Relaxed point defects in GaGePt2Se8 (P2/m)

Each is one defect in a periodic cell, named by the atoms that it adds and removes. Nearby atoms may have rearranged, and its site needn't be the most stable one. Unless it was free, the lattice is the bulk crystal's, which may come from another functional.

One Se vacancy (Ga6Ge6Pt12Se47), relaxed in r2SCAN+D4:
71
Lattice="-0.0383 0 -10.7058 0 -11.143 0 -12.7542 -22.286 10.725" pbc="T T T"
Ga -0.079 -3.714 -10.658
Se -1.215 -12.935 -9.297
Se -1.215 -5.637 -9.297
Se -2.2 -14.857 -6.721
Se -2.192 -11.113 -6.688
Se -2.192 -7.458 -6.688
Ge -6.398 -14.857 -5.351
Pt -3.217 -13 -5.378
Pt -3.217 -5.572 -5.378
Ge -6.39 -18.564 -5.32
Ge -6.39 -11.15 -5.32
Pt -3.227 -9.286 -5.319
Ga -0.022 -7.42 -5.326
Ga -0.022 -0.009 -5.326
Se -4.226 -14.857 -4.053
Se -1.138 -13.018 -3.971
Se -4.236 -11.163 -4.007
Se -4.236 -7.409 -4.007
Se -1.138 -5.554 -3.971
Se -7.504 -24.15 -3.921
Se -7.467 -20.429 -3.877
Se -7.504 -16.707 -3.921
Se -1.15 -9.286 -3.922
Se -5.421 -20.429 -1.456
Se -5.336 -16.706 -1.393
Se -5.336 -13.009 -1.393
Se -8.583 -26 -1.254
Se -8.643 -22.282 -1.257
Se -8.643 -18.576 -1.257
Se -2.2 -14.857 -1.32
Se -2.184 -11.124 -1.321
Se -2.184 -7.447 -1.321
Pt -3.337 -9.286 -0.144
Ge -6.479 -22.305 0.024
Ge -6.479 -18.552 0.024
Pt -3.246 -16.727 -0.008
Ge -6.414 -14.857 0.037
Pt -3.246 -12.988 -0.008
Pt -9.603 -27.847 0.092
Pt -9.603 -24.153 0.092
Pt -9.642 -20.429 0.125
Se -4.244 -14.857 1.336
Se -4.247 -11.084 1.259
Se -4.247 -7.488 1.259
Se -10.647 -26 1.429
Se -10.658 -29.699 1.454
Se -7.516 -24.143 1.469
Se -10.658 -22.301 1.454
Se -7.523 -20.429 1.457
Se -7.516 -16.714 1.469
Se -5.267 -16.728 3.939
Se -5.267 -12.987 3.939
Se -11.623 -27.866 3.975
Se -8.532 -26 4.047
Se -11.623 -24.135 3.975
Se -11.618 -20.429 4.017
Se -5.265 -9.286 3.984
Se -8.518 -22.271 4.074
Se -8.518 -18.586 4.074
Ga -12.77 -26 5.368
Pt -9.543 -24.14 5.377
Pt -9.548 -20.429 5.416
Pt -9.543 -16.718 5.377
Se -10.573 -26 6.693
Se -10.577 -22.293 6.73
Se -10.577 -18.564 6.73
Se -11.603 -27.793 9.313
Se -11.603 -24.207 9.313
Se -11.756 -31.572 9.557
Ga -12.696 -29.517 10.625
Ga -12.696 -22.484 10.625
